Relaxed structures from a DFT study of Pd on Mo's site at the top of the slip by 1/2[11-1] on (112) in Mo (Im-3m)

They can include metastable forms and reference structures, such as a clean host or a free molecule. Learned potentials proposed many of the starting structures, and made any amorphous part.

A guest at one site (Mo101Pd), relaxed in r2SCAN with the slip held:
102
Lattice="0 -8.9119 0 8.1861 4.4559 0 0.6458 -2.228 22.0509" pbc="T T T"
Mo 0.911 -6.685 0.55
Mo 3.638 -6.683 0.545
Mo 0.91 -2.228 0.547
Mo 3.638 -2.229 0.546
Mo 6.365 -2.228 0.547
Mo 6.367 2.229 0.548
Mo 1.819 -4.455 1.833
Mo 4.549 -4.456 1.837
Mo 7.275 -4.456 1.835
Mo 1.819 -0.001 1.836
Mo 4.545 0.001 1.834
Mo 7.279 0 1.836
Mo 2.729 -6.684 3.126
Mo 2.73 -2.228 3.125
Mo 5.46 -2.227 3.124
Mo 8.184 -2.229 3.122
Mo 5.458 2.227 3.125
Mo 8.184 2.229 3.122
Mo 0.907 -8.912 4.415
Mo 0.908 -4.456 4.413
Mo 3.636 -4.456 4.405
Mo 6.371 -4.456 4.427
Mo 3.643 0 4.399
Mo 6.364 0 4.408
Mo 1.819 -6.687 5.702
Mo 4.546 -6.685 5.703
Mo 1.819 -2.226 5.703
Mo 4.546 -2.228 5.704
Mo 7.279 -2.237 5.701
Mo 7.279 2.238 5.702
Mo 2.724 -4.457 6.968
Mo 5.425 -4.456 6.973
Mo 8.209 -4.455 7.008
Mo 2.74 -0.001 6.955
Mo 5.466 0 6.977
Mo 8.181 0 6.95
Mo 0.904 -6.652 8.278
Mo 3.626 -6.719 8.278
Mo 0.909 -2.258 8.273
Mo 3.627 -2.194 8.276
Mo 6.383 -2.237 8.252
Mo 6.38 2.235 8.251
Pd 1.869 -8.911 9.502
Mo 1.81 -4.455 9.525
Mo 4.499 -4.455 9.534
Mo 7.153 -4.462 9.545
Mo 4.679 0.002 9.53
Mo 7.277 0.002 9.55
Mo 1.529 -6.696 11.01
Mo 1.522 -2.216 11.009
Mo 7.036 -2.231 11.035
Mo 7.039 2.231 11.04
Mo 4.292 -6.641 11.051
Mo 4.286 -2.271 11.051
Mo 2.47 -8.911 12.266
Mo 2.463 -4.456 12.325
Mo 5.201 -4.456 12.315
Mo 7.922 -4.455 12.334
Mo 5.171 -0.001 12.284
Mo 7.934 0 12.315
Mo 0.651 -6.687 13.59
Mo 3.371 -6.684 13.592
Mo 6.101 -6.69 13.609
Mo 0.651 -2.226 13.592
Mo 3.371 -2.227 13.591
Mo 6.101 -2.222 13.607
Mo 1.559 -8.912 14.869
Mo 1.556 -4.456 14.872
Mo 4.287 -4.456 14.877
Mo 7.014 -4.455 14.875
Mo 4.277 -0.001 14.856
Mo 7.011 0 14.864
Mo 2.465 -6.683 16.157
Mo 5.194 -6.683 16.158
Mo 2.464 -2.228 16.157
Mo 5.193 -2.229 16.158
Mo 7.923 -2.228 16.163
Mo 7.923 2.228 16.164
Mo 0.646 -8.911 17.445
Mo 3.376 -8.911 17.446
Mo 0.644 -4.456 17.445
Mo 3.374 -4.456 17.447
Mo 6.102 -0.001 17.447
Mo 6.104 -4.456 17.453
Mo 1.555 -6.684 18.737
Mo 4.284 -6.685 18.737
Mo 7.014 -6.684 18.737
Mo 1.556 -2.228 18.736
Mo 4.284 -2.228 18.736
Mo 7.012 -2.227 18.735
Mo 2.463 -8.911 20.023
Mo 2.464 -4.456 20.025
Mo 5.193 -4.457 20.023
Mo 7.924 -4.457 20.025
Mo 5.194 0 20.023
Mo 7.923 0 20.024
Mo 0.645 -6.684 21.309
Mo 3.375 -6.684 21.31
Mo 6.102 -6.685 21.311
Mo 0.646 -2.228 21.313
Mo 3.374 -2.227 21.311
Mo 6.105 -2.228 21.312

A guest at one site (Mo101Pd), relaxed in r2SCAN with the slip held:
102
Lattice="0 -8.9119 0 8.1861 4.4559 0 0.6458 -2.228 22.0509" pbc="T T T"
Mo 0.912 -6.684 0.547
Mo 3.637 -6.684 0.544
Mo 0.908 -2.228 0.545
Mo 3.638 -2.227 0.548
Mo 6.365 -2.228 0.545
Mo 6.369 2.229 0.547
Mo 1.82 -4.457 1.835
Mo 4.547 -4.458 1.832
Mo 7.277 -4.455 1.831
Mo 1.819 0 1.837
Mo 4.547 0.002 1.833
Mo 7.277 0 1.831
Mo 2.728 -6.684 3.122
Mo 2.728 -2.229 3.12
Mo 5.466 -2.228 3.131
Mo 8.18 -2.227 3.116
Mo 5.454 2.228 3.122
Mo 8.189 2.228 3.125
Mo 0.909 -8.913 4.412
Mo 0.909 -4.454 4.412
Mo 3.64 -4.453 4.407
Mo 6.367 -4.452 4.409
Mo 3.639 -0.004 4.406
Mo 6.365 -0.003 4.409
Mo 1.826 -6.685 5.662
Mo 4.549 -6.684 5.701
Mo 1.819 -2.227 5.699
Mo 4.528 -2.228 5.698
Mo 7.303 -2.228 5.723
Mo 7.262 2.228 5.684
Mo 2.723 -4.49 6.981
Mo 8.184 -4.485 6.969
Mo 5.466 -4.45 6.956
Mo 2.722 0.035 6.981
Mo 5.466 -0.006 6.956
Mo 8.182 0.027 6.965
Mo 3.635 -2.228 8.25
Mo 6.316 -2.228 8.238
Pd 0.885 -6.684 8.305
Mo 3.689 -6.683 8.257
Mo 0.923 -2.228 8.258
Mo 6.382 2.227 8.269
Mo 4.514 -4.442 9.543
Mo 7.264 -4.413 9.492
Mo 4.513 -0.018 9.543
Mo 7.263 -0.043 9.495
Mo 1.87 -8.951 9.568
Mo 1.864 -4.412 9.563
Mo 1.597 -6.679 10.995
Mo 4.281 -6.686 11.042
Mo 4.278 -2.229 11.037
Mo 6.987 -2.229 11.045
Mo 7.041 2.229 11.01
Mo 1.521 -2.23 11.069
Mo 2.462 -8.904 12.306
Mo 2.463 -4.467 12.306
Mo 5.196 -4.463 12.325
Mo 7.921 -4.447 12.309
Mo 5.199 0.007 12.325
Mo 7.919 -0.006 12.31
Mo 0.649 -6.684 13.585
Mo 3.375 -6.685 13.601
Mo 6.107 -6.683 13.598
Mo 0.645 -2.228 13.608
Mo 3.372 -2.228 13.607
Mo 6.099 -2.227 13.601
Mo 1.554 -8.907 14.872
Mo 1.553 -4.459 14.872
Mo 4.285 -4.455 14.874
Mo 7.015 -4.455 14.875
Mo 4.284 0 14.872
Mo 7.014 -0.004 14.877
Mo 2.465 -6.683 16.158
Mo 5.196 -6.684 16.161
Mo 2.465 -2.227 16.161
Mo 5.193 -2.23 16.162
Mo 7.923 -2.227 16.157
Mo 7.92 2.228 16.161
Mo 0.646 -8.912 17.448
Mo 0.646 -4.456 17.449
Mo 6.103 -4.455 17.45
Mo 6.102 0 17.449
Mo 3.375 -8.912 17.451
Mo 3.374 -4.457 17.451
Mo 1.555 -6.684 18.737
Mo 4.284 -6.684 18.737
Mo 7.013 -6.685 18.738
Mo 1.555 -2.228 18.736
Mo 4.285 -2.228 18.738
Mo 7.013 -2.227 18.739
Mo 2.464 -8.911 20.024
Mo 2.465 -4.456 20.025
Mo 5.193 -4.457 20.024
Mo 7.924 -4.455 20.026
Mo 5.193 0 20.027
Mo 7.922 0 20.024
Mo 0.645 -6.684 21.312
Mo 3.374 -6.683 21.309
Mo 6.105 -6.683 21.311
Mo 0.646 -2.227 21.311
Mo 3.373 -2.229 21.308
Mo 6.103 -2.228 21.31

A guest at one site (Mo101Pd), relaxed in r2SCAN with the slip held:
102
Lattice="0 -8.9119 0 8.1861 4.4559 0 0.6458 -2.228 22.0509" pbc="T T T"
Mo 0.909 -6.685 0.545
Mo 3.639 -6.684 0.549
Mo 0.909 -2.228 0.546
Mo 3.638 -2.229 0.548
Mo 6.368 -2.227 0.545
Mo 6.368 2.228 0.545
Mo 1.818 -4.456 1.836
Mo 4.548 -4.457 1.83
Mo 7.285 -4.456 1.847
Mo 1.814 0.001 1.829
Mo 4.55 0 1.823
Mo 7.272 0 1.835
Mo 2.729 -6.683 3.12
Mo 2.73 -2.229 3.12
Mo 5.459 -2.232 3.118
Mo 8.183 -2.233 3.121
Mo 5.459 2.231 3.118
Mo 8.184 2.233 3.12
Mo 0.933 -8.913 4.446
Mo 0.895 -4.455 4.396
Mo 3.642 -4.456 4.405
Mo 6.341 -4.456 4.419
Mo 3.649 0.001 4.361
Mo 6.369 -0.001 4.411
Mo 4.54 -6.72 5.713
Mo 1.817 -6.641 5.675
Mo 1.82 -2.269 5.676
Mo 4.538 -2.193 5.712
Mo 7.286 -2.235 5.69
Mo 7.285 2.235 5.69
Mo 2.736 -4.455 6.964
Mo 5.442 -4.456 6.973
Mo 8.134 -4.455 6.954
Pd 2.721 0 6.982
Mo 5.508 -0.001 6.965
Mo 8.203 -0.001 6.979
Mo 0.922 -6.717 8.224
Mo 0.917 -2.195 8.224
Mo 3.641 -6.648 8.279
Mo 3.644 -2.261 8.281
Mo 6.351 -2.229 8.26
Mo 6.354 2.227 8.26
Mo 1.849 -4.454 9.534
Mo 7.297 -4.453 9.534
Mo 4.509 0.001 9.477
Mo 7.311 0 9.529
Mo 1.778 -8.914 9.569
Mo 4.544 -4.459 9.562
Mo 1.548 -6.699 11.028
Mo 4.296 -6.704 11.031
Mo 1.553 -2.214 11.029
Mo 4.293 -2.211 11.03
Mo 7.008 -2.226 11.038
Mo 7.005 2.229 11.038
Mo 2.463 -8.913 12.328
Mo 2.471 -4.457 12.301
Mo 5.193 -4.455 12.333
Mo 7.923 -4.456 12.319
Mo 5.187 0.002 12.304
Mo 7.925 0 12.31
Mo 0.645 -6.682 13.605
Mo 3.374 -6.684 13.601
Mo 6.104 -6.686 13.606
Mo 0.645 -2.231 13.604
Mo 3.375 -2.226 13.602
Mo 6.104 -2.227 13.604
Mo 1.554 -8.911 14.876
Mo 1.557 -4.455 14.872
Mo 4.286 -4.456 14.876
Mo 7.013 -4.457 14.879
Mo 4.286 -0.001 14.879
Mo 7.01 0 14.872
Mo 2.465 -6.683 16.162
Mo 5.192 -6.684 16.162
Mo 2.464 -2.229 16.162
Mo 5.194 -2.228 16.162
Mo 7.923 -2.227 16.163
Mo 7.924 2.227 16.164
Mo 0.646 -4.457 17.448
Mo 3.373 -4.456 17.45
Mo 0.646 -8.911 17.452
Mo 3.374 -8.911 17.451
Mo 6.103 -4.456 17.45
Mo 6.105 0 17.451
Mo 1.555 -6.684 18.737
Mo 4.285 -6.684 18.739
Mo 7.013 -6.685 18.738
Mo 1.555 -2.227 18.739
Mo 4.284 -2.228 18.738
Mo 7.012 -2.227 18.74
Mo 2.465 -8.913 20.027
Mo 2.465 -4.455 20.024
Mo 5.193 -4.458 20.023
Mo 7.922 -4.456 20.025
Mo 5.192 0.002 20.025
Mo 7.923 0.001 20.026
Mo 0.648 -6.683 21.312
Mo 3.374 -6.684 21.311
Mo 6.104 -6.683 21.314
Mo 0.644 -2.228 21.311
Mo 3.375 -2.229 21.312
Mo 6.103 -2.229 21.311

A guest at one site (Mo101Pd), relaxed in r2SCAN with the slip held:
102
Lattice="0 -8.9119 0 8.1861 4.4559 0 0.6458 -2.228 22.0509" pbc="T T T"
Pd 0.911 -6.684 0.54
Mo 3.69 -6.684 0.545
Mo 0.908 -2.228 0.544
Mo 3.63 -2.228 0.54
Mo 6.315 -2.228 0.544
Mo 6.376 2.228 0.551
Mo 4.534 -4.459 1.836
Mo 7.288 -4.418 1.811
Mo 4.532 0.003 1.835
Mo 7.289 -0.037 1.812
Mo 1.822 -4.413 1.852
Mo 1.822 -0.043 1.853
Mo 2.702 -6.683 3.079
Mo 2.74 -2.228 3.132
Mo 5.456 -2.227 3.116
Mo 5.485 2.228 3.108
Mo 8.184 2.227 3.122
Mo 8.178 -2.229 3.166
Mo 0.908 -8.914 4.408
Mo 0.909 -4.454 4.408
Mo 3.641 -4.46 4.406
Mo 6.365 -4.46 4.406
Mo 3.642 0.005 4.407
Mo 6.365 0.003 4.406
Mo 1.825 -6.684 5.696
Mo 4.54 -6.684 5.677
Mo 1.82 -2.228 5.69
Mo 4.553 -2.228 5.69
Mo 7.273 -2.228 5.703
Mo 7.277 2.228 5.696
Mo 2.73 -4.457 6.964
Mo 5.456 -4.455 6.966
Mo 8.186 -4.455 6.963
Mo 2.73 0 6.966
Mo 5.456 0 6.966
Mo 8.186 -0.001 6.962
Mo 6.366 2.227 8.248
Mo 0.912 -6.685 8.252
Mo 3.643 -6.683 8.252
Mo 0.908 -2.228 8.255
Mo 3.634 -2.228 8.253
Mo 6.366 -2.228 8.255
Mo 1.818 -8.911 9.531
Mo 1.819 -4.457 9.534
Mo 4.546 -4.455 9.532
Mo 7.277 -4.457 9.536
Mo 4.552 -0.003 9.536
Mo 7.276 0.004 9.533
Mo 1.552 -6.684 11.038
Mo 4.282 -6.681 11.036
Mo 1.559 -2.228 11.037
Mo 4.285 -2.23 11.036
Mo 7.01 -2.226 11.037
Mo 7.016 2.225 11.038
Mo 2.466 -8.912 12.315
Mo 2.463 -4.454 12.319
Mo 5.195 -4.456 12.317
Mo 7.924 -4.457 12.317
Mo 5.19 -0.001 12.32
Mo 7.923 0.001 12.318
Mo 0.645 -6.684 13.607
Mo 3.375 -6.682 13.603
Mo 6.103 -6.683 13.605
Mo 0.645 -2.227 13.608
Mo 3.375 -2.231 13.604
Mo 6.103 -2.228 13.605
Mo 1.557 -8.912 14.877
Mo 1.555 -4.456 14.876
Mo 4.286 -4.456 14.881
Mo 7.009 -4.455 14.878
Mo 4.283 0 14.875
Mo 7.013 0 14.877
Mo 2.465 -6.683 16.167
Mo 5.193 -6.685 16.163
Mo 2.465 -2.228 16.166
Mo 5.193 -2.228 16.164
Mo 7.922 -2.229 16.163
Mo 7.923 2.229 16.163
Mo 0.639 -8.912 17.448
Mo 3.377 -8.912 17.442
Mo 3.374 -4.456 17.449
Mo 0.645 -4.455 17.455
Mo 6.113 -4.457 17.467
Mo 6.099 0 17.453
Mo 1.556 -6.683 18.739
Mo 4.287 -6.68 18.739
Mo 7.009 -6.677 18.74
Mo 1.556 -2.23 18.739
Mo 4.287 -2.232 18.739
Mo 7.009 -2.233 18.739
Mo 2.474 -8.912 19.973
Mo 2.469 -4.455 20.022
Mo 5.167 -4.455 20.039
Mo 5.194 0 20.028
Mo 7.909 0 20.013
Mo 7.949 -4.457 20.067
Mo 3.363 -6.722 21.331
Mo 6.117 -6.682 21.308
Mo 0.644 -6.64 21.289
Mo 0.645 -2.271 21.29
Mo 3.361 -2.191 21.331
Mo 6.117 -2.23 21.308

A guest at one site (Mo101Pd), relaxed in r2SCAN with the slip held:
102
Lattice="0 -8.9119 0 8.1861 4.4559 0 0.6458 -2.228 22.0509" pbc="T T T"
Mo 3.624 -6.682 0.548
Mo 3.624 -2.23 0.549
Mo 6.379 -2.19 0.524
Mo 6.38 2.191 0.524
Mo 0.912 -6.728 0.566
Mo 0.911 -2.185 0.565
Mo 1.793 -4.455 1.79
Mo 4.576 -4.456 1.819
Mo 7.273 -4.457 1.835
Mo 1.831 0.001 1.843
Mo 4.547 0 1.829
Mo 7.267 -0.001 1.879
Mo 2.733 -6.678 3.119
Mo 2.732 -2.234 3.118
Mo 5.455 -2.232 3.12
Mo 8.184 -2.23 3.119
Mo 5.454 2.232 3.119
Mo 8.185 2.23 3.119
Mo 0.911 -8.913 4.403
Mo 0.914 -4.456 4.41
Mo 3.629 -4.455 4.391
Mo 6.367 -4.456 4.409
Mo 3.643 0 4.404
Mo 6.365 0.001 4.416
Mo 1.82 -6.683 5.693
Mo 4.548 -6.685 5.694
Mo 1.819 -2.228 5.693
Mo 4.548 -2.227 5.694
Mo 7.277 -2.229 5.691
Mo 7.276 2.229 5.691
Mo 2.732 -4.457 6.963
Mo 5.456 -4.455 6.961
Mo 8.186 -4.456 6.965
Mo 2.728 0.001 6.965
Mo 5.459 0 6.966
Mo 8.184 0 6.965
Mo 0.909 -6.684 8.251
Mo 3.639 -6.683 8.252
Mo 0.911 -2.229 8.251
Mo 3.636 -2.229 8.253
Mo 6.367 -2.23 8.258
Mo 6.367 2.232 8.256
Mo 1.822 -8.91 9.532
Mo 1.818 -4.457 9.533
Mo 4.542 -4.455 9.534
Mo 7.277 -4.459 9.534
Mo 4.549 0 9.531
Mo 7.279 0.001 9.534
Mo 1.553 -6.685 11.037
Mo 4.283 -6.684 11.039
Mo 1.555 -2.225 11.036
Mo 4.29 -2.229 11.037
Mo 7.014 -2.227 11.038
Mo 7.01 2.226 11.038
Mo 2.465 -8.915 12.314
Mo 2.465 -4.454 12.313
Mo 5.196 -4.455 12.317
Mo 7.92 -4.455 12.32
Mo 5.192 -0.001 12.318
Mo 7.922 0 12.32
Mo 0.648 -6.684 13.606
Mo 3.373 -6.684 13.604
Mo 6.104 -6.684 13.606
Mo 0.646 -2.228 13.605
Mo 3.376 -2.229 13.61
Mo 6.1 -2.226 13.608
Mo 1.556 -8.912 14.88
Mo 1.555 -4.455 14.879
Mo 4.284 -4.457 14.876
Mo 7.013 -4.455 14.877
Mo 4.284 0.001 14.876
Mo 7.012 -0.001 14.877
Mo 2.466 -6.684 16.154
Mo 5.189 -6.684 16.166
Mo 2.465 -2.228 16.162
Mo 5.203 -2.229 16.18
Mo 7.918 -2.227 16.16
Mo 7.921 2.229 16.167
Mo 0.647 -8.914 17.451
Mo 3.378 -8.916 17.452
Mo 0.647 -4.454 17.451
Mo 3.377 -4.451 17.451
Mo 6.099 -4.45 17.452
Mo 6.099 -0.006 17.451
Mo 1.565 -6.683 18.691
Mo 4.285 -6.684 18.741
Mo 7.001 -6.685 18.727
Mo 1.559 -2.227 18.736
Mo 4.256 -2.228 18.751
Mo 7.039 -2.229 18.78
Mo 2.452 -8.874 20.046
Mo 2.453 -4.494 20.046
Mo 5.208 -4.454 20.021
Mo 7.921 -4.499 20.005
Mo 5.208 -0.002 20.022
Mo 7.919 0.044 20.004
Pd 0.646 -6.684 21.311
Mo 3.426 -6.683 21.311
Mo 6.111 -6.684 21.317
Mo 0.646 -2.228 21.311
Mo 3.367 -2.228 21.304
Mo 6.051 -2.229 21.31
